Relaxed crystal structures

SrCdO2 (P63mc), relaxed in r2SCAN:
{"group": "P6_3mc", "cell": {"a": 3.648, "c": 11.778}, "sites": [["Cd", "2a", 0, 0, 0], ["O", "2a", 0, 0, 0.1768], ["Sr", "2b", "1/3", "2/3", 0.269], ["O", "2b", "1/3", "2/3", 0.915]]}

SrCd2O3 (R3m), relaxed in r2SCAN:
{"group": "R3m", "cell": {"a": 3.634, "c": 26.456}, "sites": [["Cd", "3a", 0, 0, 0], ["O", "3a", 0, 0, 0.0804], ["Cd", "3a", 0, 0, 0.777], ["O", "3a", 0, 0, 0.8571], ["Sr", "3a", 0, 0, 0.2297], ["O", "3a", 0, 0, 0.6313]]}

Sr6O3N2 (C2/m), relaxed in PBE:
{"group": "C2/m", "cell": {"a": 6.576, "b": 11.303, "c": 6.574, "beta": 110.13}, "sites": [["N", "4g", 0, 0.1687, 0], ["O", "2c", 0, 0, 0.5], ["O", "4h", 0, 0.6625, 0.5], ["Sr", "4i", 0.2223, 0, 0.2714], ["Sr", "8j", 0.2732, 0.3146, 0.255]]}

SrCdO2 (P3121), relaxed in r2SCAN:
{"group": "P3_121", "cell": {"a": 5.949, "c": 7.01}, "sites": [["Cd", "3a", 0.3792, 0, "1/3"], ["Sr", "3b", 0.3583, 0, "5/6"], ["O", "6c", 0.3966, 0.3502, 0.2372]]}

SrCd2O3 (R3m), relaxed in r2SCAN:
{"group": "R3m", "cell": {"a": 3.537, "c": 25.78}, "sites": [["Cd", "3a", 0, 0, 0], ["O", "3a", 0, 0, 0.0799], ["Sr", "3a", 0, 0, 0.4595], ["O", "3a", 0, 0, 0.8583], ["Cd", "3a", 0, 0, 0.2342], ["O", "3a", 0, 0, 0.6244]]}

Sr2Cd3O5 (R3m), relaxed in r2SCAN:
{"group": "R3m", "cell": {"a": 3.633, "c": 44.264}, "sites": [["Cd", "3a", 0, 0, 0], ["O", "3a", 0, 0, 0.0478], ["Cd", "3a", 0, 0, 0.7329], ["O", "3a", 0, 0, 0.7805], ["Sr", "3a", 0, 0, 0.1379], ["O", "3a", 0, 0, 0.5111], ["Cd", "3a", 0, 0, 0.8665], ["O", "3a", 0, 0, 0.914], ["Sr", "3a", 0, 0, 0.2715], ["O", "3a", 0, 0, 0.6448]]}

Sr2Cd3O5 (R3m), relaxed in HSE06:
{"group": "R3m", "cell": {"a": 3.637, "c": 44.247}, "sites": [["Cd", "3a", 0, 0, 0], ["O", "3a", 0, 0, 0.0477], ["Cd", "3a", 0, 0, 0.7329], ["O", "3a", 0, 0, 0.7804], ["Sr", "3a", 0, 0, 0.1375], ["O", "3a", 0, 0, 0.5115], ["Cd", "3a", 0, 0, 0.8665], ["O", "3a", 0, 0, 0.914], ["Sr", "3a", 0, 0, 0.2712], ["O", "3a", 0, 0, 0.6452]]}
